Relaxed point defects in ZnCd4O5 (Cmc21)

Each is one defect in a periodic cell, named by the atoms that it adds and removes. Nearby atoms may have rearranged, and its site needn't be the most stable one. Unless it was free, the lattice is the bulk crystal's, which may come from another functional.

F in place of one O atom (Cd48FO59Zn12, charge +1), loosely relaxed in r2SCAN+rVV10:
120
Lattice="0 0 9.51 -9.8675 0 0 -4.9338 -16.2406 0" pbc="T T T"
F -9.863 -0.903 0.911
O -6.622 -0.876 0.984
O -3.237 -0.876 0.983
Zn -4.933 -15.174 1.161
O -13.127 -13.977 1.163
O -9.872 -14.019 1.169
O -6.612 -13.982 1.163
Cd -11.51 -12.244 1.225
Cd -8.231 -12.245 1.224
Cd -4.936 -12.226 1.218
O -9.87 -10.618 1.215
O -6.582 -10.616 1.207
O -3.29 -10.615 1.208
Cd -11.511 -8.952 1.211
Cd -8.226 -8.952 1.211
Cd -4.934 -8.952 1.21
O -9.867 -7.285 1.209
O -6.58 -7.307 1.209
O -3.286 -7.307 1.21
Cd -11.512 -5.655 1.214
Cd -8.22 -5.655 1.213
Cd -4.931 -5.663 1.214
O -9.865 -3.958 1.207
O -6.561 -4.025 1.213
O -3.3 -4.025 1.214
Cd -4.93 -2.305 1.247
Cd -8.186 -2.387 1.259
Cd -1.673 -2.386 1.258
Zn -11.518 -15.257 1.374
Zn -8.234 -15.257 1.373
O -4.938 -15.443 3.132
O -11.518 -15.366 3.361
O -8.23 -15.365 3.359
O -4.928 -2.244 3.544
Cd -13.197 -13.961 3.621
Cd -6.549 -13.964 3.62
Cd -9.874 -13.908 3.626
O -4.939 -12.26 3.585
O -11.529 -12.241 3.599
O -8.216 -12.241 3.598
Cd -9.871 -10.599 3.592
Cd -6.584 -10.604 3.587
Cd -3.29 -10.603 3.588
O -4.936 -8.951 3.587
O -11.511 -8.933 3.583
O -8.227 -8.933 3.583
Cd -9.868 -7.29 3.589
Cd -6.58 -7.3 3.588
Cd -3.288 -7.3 3.588
O -11.51 -5.605 3.584
O -8.222 -5.606 3.584
O -4.932 -5.636 3.594
Cd -9.865 -3.984 3.6
Cd -6.563 -4.001 3.601
Cd -3.298 -4 3.602
O -8.254 -2.204 3.557
O -1.598 -2.199 3.556
Zn -6.571 -0.98 3.734
Zn -3.279 -0.98 3.729
Zn -9.856 -0.93 3.867
O -6.585 -0.889 5.718
O -3.273 -0.888 5.713
O -13.19 -14.031 5.942
O -9.874 -14.008 5.929
O -6.554 -14.033 5.942
O -9.861 -0.825 5.905
Cd -8.23 -12.25 5.962
Cd -11.512 -12.249 5.963
Cd -4.937 -12.23 5.96
O -9.87 -10.607 5.959
O -6.584 -10.619 5.964
O -3.289 -10.619 5.964
Cd -11.511 -8.951 5.961
Cd -8.225 -8.951 5.961
Cd -4.935 -8.952 5.96
O -9.867 -7.289 5.963
O -6.582 -7.306 5.963
O -3.284 -7.306 5.963
Cd -11.511 -5.654 5.966
Cd -8.221 -5.654 5.965
Cd -4.931 -5.663 5.968
O -9.865 -3.985 5.972
O -6.569 -4.018 5.968
O -3.29 -4.017 5.968
Cd -8.196 -2.355 5.994
Cd -1.662 -2.353 5.995
Cd -4.928 -2.316 6.015
Zn -11.515 -15.271 6.095
Zn -8.243 -15.272 6.092
Zn -4.94 -15.2 6.278
O -11.526 -15.375 8.078
O -8.22 -15.374 8.075
Zn -9.86 -1.02 8.216
O -11.504 -12.217 8.327
O -8.241 -12.217 8.327
O -4.938 -12.238 8.334
Cd -9.871 -10.586 8.34
Cd -6.583 -10.588 8.342
Cd -3.29 -10.589 8.342
O -11.511 -8.929 8.343
O -8.227 -8.929 8.343
O -4.935 -8.938 8.338
Cd -9.868 -7.291 8.339
Cd -6.578 -7.295 8.34
Cd -3.289 -7.295 8.341
O -11.513 -5.614 8.348
O -8.219 -5.614 8.347
O -4.932 -5.628 8.341
Cd -6.566 -4 8.349
O -8.237 -2.226 8.333
O -4.929 -2.231 8.327
O -1.623 -2.227 8.333
O -4.939 -15.365 8.378
Cd -13.122 -13.873 8.375
Cd -9.873 -13.927 8.378
Cd -6.623 -13.873 8.374
Cd -9.865 -4.01 8.351
Cd -3.296 -4.001 8.35
Zn -6.58 -0.973 8.503
Zn -3.274 -0.971 8.501
